Relaxed structures from a DFT study of Si on C's site at the coherent twin boundary on (111) in C (Fd-3m)

They can include metastable forms and reference structures, such as a clean host or a free molecule. Learned potentials proposed many of the starting structures, and made any amorphous part.

A guest at one site (C431Si), relaxed in r2SCAN:
432
Lattice="7.5515 -4.3599 0 0 8.7197 0 0 0 37.0507" pbc="T T T"
C 3.771 -2.178 1.49
C 6.291 -2.179 1.494
C 0 0 1.499
C 2.519 0.001 1.494
C 5.035 0 1.496
C 1.261 2.181 1.494
C 3.781 2.182 1.49
C 6.293 2.177 1.494
C 0 4.354 1.49
C 2.517 4.36 1.496
C 5.033 4.361 1.494
C 1.259 6.537 1.494
C 5.025 -2.901 1.999
C 1.26 -0.728 2.01
C 3.775 -0.726 2.009
C 6.292 -0.729 2.009
C 0 1.455 2.01
C 2.527 1.459 1.999
C 5.036 1.453 2.009
C 1.26 3.631 2.009
C 3.777 3.634 2.009
C 6.292 3.632 2.01
C 0 5.801 1.999
C 2.516 5.813 2.009
C 5.019 -2.898 3.529
C 2.533 1.462 3.529
C 0 5.794 3.529
C 1.265 -0.73 3.551
C 3.776 -0.724 3.553
C 6.291 -0.728 3.553
C 0 1.46 3.551
C 5.037 1.452 3.553
C 1.261 3.631 3.553
C 3.776 3.636 3.553
C 6.287 3.63 3.551
C 2.515 5.811 3.553
C 6.261 -3.615 4.041
C 1.291 0.745 4.041
C 0 7.229 4.041
C 2.519 -1.455 4.07
C 5.029 -1.449 4.066
C 3.783 0.729 4.066
C 6.292 0.719 4.066
C 0 2.908 4.07
C 2.523 2.911 4.066
C 5.033 2.905 4.07
C 1.26 5.079 4.066
C 3.769 5.089 4.066
C 6.147 -3.549 5.557
C 2.52 -1.455 5.615
C 5.018 -1.432 5.62
C 3.803 0.729 5.62
C 6.282 0.701 5.62
C 1.405 0.811 5.557
C 0 2.909 5.615
C 2.534 2.928 5.62
C 5.033 2.905 5.615
C 1.27 5.061 5.62
C 3.749 5.089 5.62
C 0 7.097 5.557
C 3.77 -2.177 6.135
C 6.261 -2.149 6.128
Si 0 0 6.133
C 2.561 0.012 6.128
C 5.035 0 6.133
C 6.282 2.136 6.128
C 1.291 2.211 6.128
C 3.782 2.183 6.135
C 0 4.352 6.135
C 2.517 4.36 6.133
C 4.991 4.371 6.128
C 1.27 6.496 6.128
C 3.772 -2.178 7.683
C 6.287 -2.178 7.688
C 2.523 0.004 7.688
C 5.035 0 7.683
C 1.265 2.182 7.688
C 3.78 2.182 7.683
C 6.294 2.173 7.688
C 0 4.355 7.683
C 2.517 4.36 7.683
C 5.029 4.364 7.688
C 1.258 6.532 7.688
C 0 0 7.855
C 5.031 -2.905 8.205
C 1.271 -0.734 8.247
C 3.777 -0.725 8.204
C 6.291 -0.727 8.204
C 0 1.467 8.247
C 2.521 1.455 8.205
C 5.036 1.451 8.204
C 1.261 3.633 8.204
C 3.775 3.635 8.204
C 6.281 3.626 8.247
C 0 5.808 8.205
C 2.516 5.811 8.204
C 5.035 -2.907 9.775
C 1.273 -0.735 9.799
C 3.778 -0.727 9.774
C 6.292 -0.725 9.774
C 0 1.47 9.799
C 2.517 1.453 9.775
C 5.033 1.451 9.774
C 1.26 3.635 9.774
C 3.774 3.633 9.774
C 6.279 3.625 9.799
C 0 5.813 9.775
C 2.519 5.811 9.774
C 3.777 -2.181 10.291
C 6.291 -2.175 10.3
C 0 0 10.307
C 2.523 -0.001 10.3
C 5.035 0 10.291
C 1.261 2.185 10.3
C 3.775 2.179 10.291
C 6.29 2.175 10.3
C 0 4.361 10.291
C 2.517 4.36 10.291
C 5.029 4.359 10.3
C 1.262 6.535 10.3
C 3.776 -2.18 11.833
C 6.29 -2.178 11.837
C 0 0 11.839
C 2.521 0.001 11.837
C 5.035 0 11.833
C 1.262 2.182 11.837
C 3.776 2.18 11.833
C 6.293 2.176 11.837
C 0 4.359 11.833
C 2.517 4.36 11.833
C 5.031 4.361 11.837
C 1.26 6.536 11.837
C 6.292 -3.633 12.349
C 2.518 -1.454 12.348
C 5.033 -1.453 12.348
C 1.26 0.727 12.349
C 3.777 0.727 12.348
C 6.293 0.725 12.348
C 0 2.907 12.348
C 2.519 2.907 12.348
C 5.034 2.906 12.348
C 1.259 5.085 12.348
C 3.775 5.087 12.348
C 0 7.264 12.349
C 6.293 -3.633 13.888
C 2.518 -1.454 13.887
C 5.034 -1.453 13.888
C 1.26 0.727 13.888
C 3.777 0.727 13.888
C 6.293 0.725 13.888
C 0 2.907 13.887
C 2.518 2.907 13.888
C 5.034 2.906 13.887
C 1.259 5.085 13.888
C 3.775 5.087 13.888
C 0 7.265 13.888
C 5.034 -2.907 14.401
C 1.259 -0.727 14.4
C 3.776 -0.727 14.401
C 6.293 -0.727 14.401
C 0 1.453 14.4
C 2.518 1.453 14.401
C 5.035 1.453 14.401
C 1.259 3.633 14.401
C 3.776 3.633 14.401
C 6.293 3.633 14.4
C 0 5.812 14.401
C 2.517 5.813 14.401
C 5.034 -2.907 15.94
C 1.259 -0.727 15.94
C 3.776 -0.727 15.94
C 6.293 -0.727 15.94
C 0 1.453 15.94
C 2.518 1.453 15.94
C 5.035 1.453 15.94
C 1.259 3.633 15.94
C 3.776 3.633 15.94
C 6.293 3.633 15.94
C 0 5.813 15.94
C 2.517 5.813 15.94
C 3.776 -2.18 16.453
C 6.293 -2.18 16.453
C 0 0 16.453
C 2.517 0 16.453
C 5.035 0 16.453
C 1.259 2.18 16.453
C 3.776 2.18 16.453
C 6.293 2.18 16.453
C 0 4.359 16.453
C 2.517 4.36 16.453
C 5.035 4.36 16.453
C 1.259 6.539 16.453
C 3.776 -2.18 17.992
C 6.293 -2.18 17.992
C 0 0 17.992
C 2.517 0 17.992
C 5.035 0 17.992
C 1.259 2.18 17.992
C 3.776 2.18 17.992
C 6.293 2.18 17.992
C 0 4.359 17.992
C 2.517 4.36 17.992
C 5.035 4.36 17.992
C 1.259 6.539 17.992
C 6.293 -3.634 18.505
C 2.517 -1.454 18.505
C 5.035 -1.454 18.505
C 1.259 0.726 18.505
C 3.776 0.726 18.505
C 6.293 0.726 18.505
C 0 2.906 18.505
C 2.517 2.906 18.505
C 5.035 2.906 18.505
C 1.259 5.086 18.505
C 3.776 5.086 18.505
C 0 7.266 18.505
C 6.293 -3.634 20.045
C 2.517 -1.454 20.045
C 5.035 -1.454 20.045
C 1.259 0.726 20.045
C 3.776 0.726 20.045
C 6.293 0.726 20.045
C 0 2.906 20.045
C 2.517 2.906 20.045
C 5.035 2.906 20.045
C 1.259 5.086 20.045
C 3.776 5.086 20.045
C 0 7.266 20.045
C 5.035 -2.907 20.558
C 1.259 -0.727 20.558
C 3.776 -0.727 20.558
C 6.293 -0.727 20.558
C 0 1.453 20.558
C 2.517 1.453 20.558
C 5.035 1.453 20.558
C 1.259 3.633 20.558
C 3.776 3.633 20.558
C 6.293 3.633 20.558
C 0 5.813 20.558
C 2.517 5.813 20.558
C 5.035 -2.907 22.097
C 1.259 -0.727 22.097
C 3.776 -0.727 22.097
C 6.293 -0.727 22.097
C 0 1.453 22.097
C 2.517 1.453 22.097
C 5.035 1.453 22.097
C 1.259 3.633 22.097
C 3.776 3.633 22.097
C 6.293 3.633 22.097
C 0 5.813 22.097
C 2.517 5.813 22.097
C 3.776 -2.18 22.61
C 6.293 -2.18 22.61
C 0 0 22.61
C 2.517 0 22.61
C 5.035 0 22.61
C 1.259 2.18 22.61
C 3.776 2.18 22.61
C 6.293 2.18 22.61
C 0 4.36 22.61
C 2.517 4.36 22.61
C 5.035 4.36 22.61
C 1.259 6.539 22.61
C 3.776 -2.18 24.149
C 6.293 -2.18 24.149
C 0 0 24.149
C 2.517 0 24.149
C 5.035 0 24.149
C 1.259 2.18 24.149
C 3.776 2.18 24.149
C 6.293 2.18 24.149
C 0 4.36 24.149
C 2.517 4.36 24.149
C 5.035 4.36 24.149
C 1.259 6.539 24.149
C 6.293 -3.634 24.663
C 2.517 -1.454 24.663
C 5.035 -1.454 24.663
C 1.259 0.726 24.663
C 3.776 0.726 24.663
C 6.293 0.726 24.663
C 0 2.906 24.663
C 2.517 2.906 24.663
C 5.035 2.906 24.663
C 1.259 5.086 24.663
C 3.776 5.086 24.663
C 0 7.266 24.663
C 6.293 -3.634 26.201
C 2.517 -1.454 26.201
C 5.035 -1.454 26.201
C 1.259 0.726 26.201
C 3.776 0.726 26.201
C 6.293 0.726 26.201
C 0 2.906 26.201
C 2.517 2.906 26.201
C 5.035 2.906 26.201
C 1.259 5.086 26.201
C 3.776 5.086 26.201
C 0 7.266 26.201
C 5.035 -2.907 26.717
C 1.259 -0.727 26.717
C 3.776 -0.727 26.717
C 6.293 -0.727 26.717
C 0 1.453 26.717
C 2.517 1.453 26.717
C 5.035 1.453 26.717
C 1.259 3.633 26.717
C 3.776 3.633 26.717
C 6.293 3.633 26.717
C 0 5.813 26.717
C 2.517 5.813 26.717
C 5.035 -2.907 28.281
C 1.259 -0.727 28.281
C 3.776 -0.727 28.281
C 6.293 -0.727 28.281
C 0 1.453 28.281
C 2.517 1.453 28.281
C 5.035 1.453 28.281
C 1.259 3.633 28.281
C 3.776 3.633 28.281
C 6.293 3.633 28.281
C 0 5.813 28.281
C 2.517 5.813 28.281
C 6.293 -3.634 28.797
C 2.517 -1.454 28.797
C 5.035 -1.454 28.797
C 1.259 0.726 28.797
C 3.776 0.726 28.797
C 6.293 0.726 28.797
C 0 2.906 28.797
C 2.517 2.906 28.797
C 5.035 2.906 28.797
C 1.259 5.086 28.797
C 3.776 5.086 28.797
C 0 7.266 28.797
C 6.293 -3.634 30.335
C 2.517 -1.454 30.335
C 5.035 -1.454 30.335
C 1.259 0.726 30.335
C 3.776 0.726 30.335
C 6.293 0.726 30.335
C 0 2.906 30.335
C 2.517 2.906 30.335
C 5.035 2.906 30.335
C 1.259 5.086 30.335
C 3.776 5.086 30.335
C 0 7.266 30.335
C 3.776 -2.18 30.848
C 6.293 -2.18 30.848
C 0 0 30.848
C 2.517 0 30.848
C 5.035 0 30.848
C 1.259 2.18 30.848
C 3.776 2.18 30.848
C 6.293 2.18 30.848
C 0 4.36 30.848
C 2.517 4.36 30.848
C 5.035 4.36 30.848
C 1.259 6.539 30.848
C 3.776 -2.18 32.388
C 6.293 -2.18 32.388
C 0 0 32.387
C 2.517 0 32.388
C 5.035 0 32.387
C 1.259 2.18 32.388
C 3.776 2.18 32.388
C 6.293 2.18 32.388
C 0 4.36 32.388
C 2.517 4.36 32.387
C 5.035 4.36 32.388
C 1.259 6.539 32.388
C 5.035 -2.907 32.901
C 1.259 -0.727 32.9
C 3.776 -0.727 32.9
C 6.293 -0.727 32.9
C 0 1.453 32.9
C 2.517 1.453 32.901
C 5.035 1.453 32.9
C 1.259 3.633 32.9
C 3.776 3.633 32.9
C 6.293 3.633 32.9
C 0 5.813 32.901
C 2.517 5.813 32.9
C 5.035 -2.907 34.44
C 1.259 -0.727 34.44
C 3.776 -0.727 34.44
C 6.293 -0.727 34.44
C 0 1.453 34.44
C 2.517 1.453 34.44
C 5.035 1.453 34.44
C 1.259 3.633 34.44
C 3.776 3.633 34.44
C 6.293 3.633 34.44
C 0 5.813 34.44
C 2.517 5.813 34.44
C 6.293 -3.634 34.953
C 2.517 -1.453 34.952
C 5.034 -1.453 34.953
C 1.259 0.726 34.953
C 3.776 0.726 34.953
C 6.293 0.726 34.953
C 0 2.906 34.952
C 2.518 2.906 34.953
C 5.035 2.907 34.952
C 1.259 5.086 34.953
C 3.776 5.086 34.953
C 0 7.266 34.953
C 6.293 -3.634 36.494
C 2.517 -1.453 36.491
C 5.034 -1.453 36.492
C 1.259 0.726 36.494
C 3.777 0.727 36.492
C 6.293 0.726 36.492
C 0 2.905 36.491
C 2.518 2.907 36.492
C 5.036 2.907 36.491
C 1.259 5.085 36.492
C 3.775 5.087 36.492
C 0 7.266 36.494
C 3.773 -2.179 37.003
C 6.293 -2.18 37.005
C 0 0 37.008
C 2.518 0 37.005
C 5.035 0 37.006
C 1.259 2.18 37.005
C 3.779 2.181 37.003
C 6.293 2.179 37.005
C 0 4.356 37.003
C 2.517 4.36 37.006
C 5.034 4.36 37.005
C 1.259 6.539 37.005

A guest at one site (C431Si), relaxed in r2SCAN:
432
Lattice="7.5515 -4.3599 0 0 8.7197 0 0 0 37.0507" pbc="T T T"
C 6.286 -2.176 1.485
C 2.521 -0.003 1.49
C 5.035 0 1.498
C 1.259 2.184 1.49
C 3.783 2.184 1.485
C 6.294 2.179 1.498
C -0.001 4.359 1.498
C 2.518 4.359 1.498
C 5.034 4.36 1.498
C 7.548 4.357 1.49
C 1.259 6.531 1.485
C 3.776 6.539 1.498
C 5.033 -2.906 2.011
C 7.535 -2.897 1.989
C 3.778 -0.728 2.012
C 6.292 -0.726 2.011
C 2.534 1.463 1.989
C 5.036 1.453 2.011
C 1.259 3.635 2.012
C 3.777 3.634 2.011
C 6.291 3.632 2.012
C 0 5.811 2.011
C 2.518 5.811 2.011
C 1.259 7.973 1.989
C 7.537 -2.899 3.514
C 2.532 1.461 3.514
C 1.259 7.976 3.514
C 3.78 -0.729 3.558
C 6.293 -0.726 3.558
C 5.036 1.452 3.558
C 7.55 1.452 3.558
C 1.259 3.637 3.558
C 3.776 3.634 3.558
C 6.289 3.63 3.558
C 2.519 5.812 3.558
C 5.034 5.812 3.558
C 1.259 0.726 3.895
C 2.524 -1.457 4.071
C 5.038 -1.456 4.076
C 3.782 0.722 4.071
C 6.293 0.726 4.075
C 0.001 2.913 4.071
C 2.517 2.913 4.071
C 5.031 2.904 4.076
C 7.545 2.903 4.071
C 1.259 5.09 4.076
C 3.776 5.086 4.075
C 6.287 5.082 4.071
C 5.041 -1.458 5.625
C 7.54 -1.41 5.632
Si 1.259 0.726 5.621
C 3.82 0.714 5.632
C 6.293 0.726 5.627
C 2.529 2.95 5.632
C 5.028 2.902 5.625
C 7.52 2.874 5.632
C 1.259 5.093 5.625
C 3.776 5.086 5.627
C 6.25 5.074 5.632
C 2.549 7.234 5.632
C 6.291 -2.179 6.145
C 5.062 -0.004 6.14
C 7.541 0.025 6.14
C 3.778 2.181 6.145
C 6.277 2.158 6.14
C 2.528 4.384 6.14
C 5.007 4.356 6.14
C 1.259 6.537 6.145
C 3.792 6.517 6.14
C 2.663 -0.084 6.201
C 1.259 2.347 6.201
C 7.406 4.275 6.201
C 6.291 -2.179 7.689
C 2.55 -0.019 7.716
C 5.042 -0.003 7.692
C 7.55 0.007 7.692
C 1.259 2.217 7.716
C 3.778 2.18 7.689
C 6.287 2.174 7.692
C 7.519 4.341 7.716
C 2.519 4.367 7.692
C 5.027 4.357 7.692
C 1.259 6.537 7.689
C 3.782 6.534 7.692
C 7.546 -2.904 8.21
C 3.792 -0.736 8.233
C 6.296 -0.725 8.209
C 5.035 1.449 8.209
C 2.523 1.456 8.21
C 7.549 1.454 8.209
C 3.773 3.635 8.209
C 6.277 3.623 8.233
C 1.259 3.651 8.233
C 2.52 5.814 8.209
C 5.034 5.809 8.209
C 1.259 7.986 8.21
C 7.55 -2.906 9.775
C 3.785 -0.733 9.786
C 6.295 -0.727 9.777
C 2.519 1.454 9.775
C 5.034 1.451 9.777
C 7.55 1.455 9.777
C 1.259 3.644 9.786
C 3.774 3.633 9.777
C 6.284 3.627 9.786
C 2.519 5.814 9.777
C 5.035 5.81 9.777
C 1.259 7.991 9.775
C 6.293 -2.181 10.293
C 2.519 -0.002 10.293
C 5.038 -0.002 10.298
C 1.259 2.182 10.293
C 3.776 2.179 10.293
C 6.291 2.177 10.298
C -0.001 4.363 10.298
C 2.518 4.363 10.298
C 5.031 4.358 10.298
C 7.55 4.358 10.293
C 1.259 6.539 10.293
C 3.778 6.537 10.298
C 6.293 -2.181 11.832
C 0 -0.001 11.832
C 2.518 -0.001 11.832
C 5.036 0 11.835
C 7.551 0.001 11.835
C 1.259 2.18 11.832
C 3.776 2.179 11.832
C 6.292 2.178 11.835
C 2.518 4.361 11.835
C 5.033 4.359 11.835
C 1.259 6.539 11.832
C 3.777 6.538 11.835
C 6.293 -3.634 12.346
C 2.518 -1.454 12.346
C 5.035 -1.454 12.347
C 1.259 0.726 12.345
C 3.776 0.726 12.346
C 6.293 0.726 12.349
C 0 2.906 12.346
C 2.517 2.906 12.346
C 5.034 2.906 12.347
C 1.259 5.087 12.347
C 3.776 5.086 12.349
C 0 7.266 12.346
C 6.293 -3.634 13.885
C 2.517 -1.454 13.885
C 5.035 -1.454 13.886
C 1.259 0.726 13.885
C 3.776 0.726 13.885
C 6.293 0.726 13.887
C 0 2.906 13.885
C 2.517 2.906 13.885
C 5.034 2.906 13.886
C 1.259 5.086 13.886
C 3.776 5.086 13.887
C 0 7.266 13.885
C 5.035 -2.907 14.399
C 1.259 -0.727 14.398
C 3.776 -0.727 14.399
C 6.293 -0.727 14.399
C 0 1.453 14.398
C 2.517 1.453 14.398
C 5.034 1.453 14.399
C 1.259 3.633 14.399
C 3.776 3.633 14.399
C 6.293 3.633 14.399
C 0 5.813 14.399
C 2.517 5.813 14.399
C 5.035 -2.907 15.938
C 1.259 -0.727 15.938
C 3.776 -0.727 15.938
C 6.293 -0.727 15.938
C 0 1.453 15.938
C 2.517 1.453 15.938
C 5.034 1.453 15.938
C 1.259 3.633 15.938
C 3.776 3.632 15.938
C 6.293 3.633 15.938
C 0 5.813 15.938
C 2.517 5.813 15.938
C 3.776 -2.18 16.451
C 6.293 -2.181 16.451
C 0 -0.001 16.451
C 2.517 -0.001 16.451
C 5.035 -0.001 16.451
C 1.259 2.179 16.451
C 3.776 2.179 16.451
C 6.293 2.179 16.451
C 0 4.359 16.451
C 2.517 4.359 16.451
C 5.035 4.359 16.451
C 1.259 6.539 16.451
C 3.776 -2.18 17.991
C 6.293 -2.181 17.991
C 0 -0.001 17.991
C 2.517 -0.001 17.991
C 5.035 -0.001 17.991
C 1.259 2.179 17.991
C 3.776 2.179 17.991
C 6.293 2.179 17.991
C 0 4.359 17.991
C 2.517 4.359 17.991
C 5.035 4.359 17.991
C 1.259 6.539 17.991
C 6.293 -3.634 18.504
C 2.517 -1.454 18.504
C 5.035 -1.454 18.504
C 1.259 0.726 18.504
C 3.776 0.726 18.504
C 6.293 0.726 18.504
C 0 2.906 18.504
C 2.517 2.906 18.504
C 5.035 2.906 18.504
C 1.259 5.086 18.504
C 3.776 5.086 18.504
C 0 7.266 18.504
C 6.293 -3.634 20.043
C 2.517 -1.454 20.043
C 5.035 -1.454 20.043
C 1.259 0.726 20.043
C 3.776 0.726 20.043
C 6.293 0.726 20.043
C 0 2.906 20.043
C 2.517 2.906 20.043
C 5.035 2.906 20.043
C 1.259 5.086 20.043
C 3.776 5.086 20.043
C 0 7.266 20.043
C 5.035 -2.907 20.556
C 1.259 -0.727 20.556
C 3.776 -0.727 20.556
C 6.293 -0.727 20.556
C 0 1.453 20.556
C 2.517 1.453 20.556
C 5.035 1.453 20.556
C 1.259 3.633 20.556
C 3.776 3.633 20.556
C 6.293 3.633 20.556
C 0 5.813 20.556
C 2.517 5.813 20.556
C 5.035 -2.907 22.096
C 1.259 -0.727 22.096
C 3.776 -0.727 22.096
C 6.293 -0.727 22.096
C 0 1.453 22.096
C 2.517 1.453 22.096
C 5.035 1.453 22.096
C 1.259 3.633 22.096
C 3.776 3.633 22.096
C 6.293 3.633 22.096
C 0 5.813 22.096
C 2.517 5.813 22.096
C 3.776 -2.18 22.609
C 6.293 -2.18 22.609
C 0 -0.001 22.609
C 2.517 -0.001 22.609
C 5.035 -0.001 22.609
C 1.259 2.179 22.609
C 3.776 2.179 22.609
C 6.293 2.179 22.609
C 0 4.359 22.609
C 2.517 4.359 22.609
C 5.035 4.359 22.609
C 1.259 6.539 22.609
C 3.776 -2.18 24.148
C 6.293 -2.18 24.148
C 0 -0.001 24.148
C 2.517 -0.001 24.148
C 5.035 -0.001 24.148
C 1.259 2.179 24.148
C 3.776 2.179 24.148
C 6.293 2.179 24.148
C 0 4.359 24.148
C 2.517 4.359 24.148
C 5.035 4.359 24.148
C 1.259 6.539 24.148
C 6.293 -3.634 24.661
C 2.517 -1.454 24.661
C 5.035 -1.454 24.661
C 1.259 0.726 24.661
C 3.776 0.726 24.661
C 6.293 0.726 24.661
C 0 2.906 24.661
C 2.517 2.906 24.661
C 5.035 2.906 24.661
C 1.259 5.086 24.661
C 3.776 5.086 24.661
C 0 7.266 24.661
C 6.293 -3.634 26.199
C 2.517 -1.454 26.199
C 5.035 -1.454 26.199
C 1.259 0.726 26.199
C 3.776 0.726 26.199
C 6.293 0.726 26.199
C 0 2.906 26.199
C 2.517 2.906 26.199
C 5.035 2.906 26.199
C 1.259 5.086 26.199
C 3.776 5.086 26.199
C 0 7.266 26.199
C 5.035 -2.907 26.716
C 1.259 -0.727 26.716
C 3.776 -0.727 26.716
C 6.293 -0.727 26.716
C 0 1.453 26.716
C 2.517 1.453 26.716
C 5.035 1.453 26.716
C 1.259 3.633 26.716
C 3.776 3.633 26.716
C 6.293 3.633 26.716
C 0 5.813 26.716
C 2.517 5.813 26.716
C 5.035 -2.907 28.279
C 1.259 -0.727 28.279
C 3.776 -0.727 28.279
C 6.293 -0.727 28.279
C 0 1.453 28.279
C 2.517 1.453 28.279
C 5.035 1.453 28.279
C 1.259 3.633 28.279
C 3.776 3.633 28.279
C 6.293 3.633 28.279
C 0 5.813 28.279
C 2.517 5.813 28.279
C 6.293 -3.634 28.796
C 2.517 -1.454 28.796
C 5.035 -1.454 28.796
C 1.259 0.726 28.796
C 3.776 0.726 28.796
C 6.293 0.726 28.796
C 0 2.906 28.796
C 2.517 2.906 28.796
C 5.035 2.906 28.796
C 1.259 5.086 28.796
C 3.776 5.086 28.796
C 0 7.266 28.796
C 6.293 -3.634 30.334
C 2.517 -1.454 30.334
C 5.035 -1.454 30.334
C 1.259 0.726 30.334
C 3.776 0.726 30.334
C 6.293 0.726 30.334
C 0 2.906 30.334
C 2.517 2.906 30.334
C 5.035 2.906 30.334
C 1.259 5.086 30.334
C 3.776 5.086 30.334
C 0 7.266 30.334
C 3.776 -2.18 30.847
C 6.293 -2.18 30.847
C 0 0 30.847
C 2.517 0 30.847
C 5.035 0 30.847
C 1.259 2.179 30.847
C 3.776 2.179 30.847
C 6.293 2.179 30.847
C 0 4.359 30.847
C 2.517 4.359 30.847
C 5.035 4.359 30.847
C 1.259 6.539 30.847
C 3.776 -2.18 32.386
C 6.293 -2.18 32.387
C 0 0 32.386
C 2.517 0 32.386
C 5.035 0 32.386
C 1.259 2.179 32.386
C 3.776 2.179 32.387
C 6.293 2.179 32.386
C 0 4.359 32.386
C 2.517 4.359 32.386
C 5.035 4.359 32.386
C 1.259 6.539 32.387
C 5.034 -2.907 32.899
C 1.259 -0.727 32.9
C 3.776 -0.727 32.899
C 6.293 -0.727 32.899
C 0 1.453 32.9
C 2.517 1.453 32.9
C 5.035 1.453 32.899
C 1.259 3.632 32.899
C 3.776 3.633 32.899
C 6.293 3.633 32.899
C 0 5.812 32.899
C 2.517 5.812 32.899
C 5.034 -2.907 34.439
C 1.259 -0.727 34.439
C 3.776 -0.727 34.438
C 6.293 -0.727 34.439
C 0 1.453 34.439
C 2.518 1.453 34.439
C 5.035 1.453 34.439
C 1.259 3.632 34.438
C 3.776 3.633 34.439
C 6.294 3.633 34.438
C 0 5.812 34.439
C 2.517 5.812 34.439
C 6.293 -3.634 34.952
C 2.518 -1.454 34.952
C 5.033 -1.453 34.951
C 1.259 0.726 34.953
C 3.777 0.726 34.952
C 6.293 0.726 34.953
C 0 2.907 34.952
C 2.518 2.907 34.952
C 5.036 2.907 34.951
C 1.259 5.084 34.951
C 3.776 5.086 34.953
C 0 7.265 34.952
C 6.292 -3.633 36.491
C 5.032 -1.453 36.49
C 7.55 -1.453 36.491
C 1.259 0.726 36.493
C 3.778 0.727 36.491
C 6.293 0.726 36.493
C 2.519 2.907 36.491
C 5.037 2.907 36.49
C 1.259 5.084 36.49
C 3.776 5.086 36.493
C 0 7.264 36.491
C 2.518 7.264 36.491
C 3.776 -2.181 37.006
C 6.288 -2.178 37
C 2.519 -0.002 37.003
C 5.035 0 37.006
C 1.259 2.182 37.003
C 3.781 2.182 37
C 6.294 2.179 37.006
C 0 4.359 37.006
C 2.518 4.359 37.006
C 5.035 4.36 37.006
C 7.55 4.358 37.003
C 1.259 6.534 37
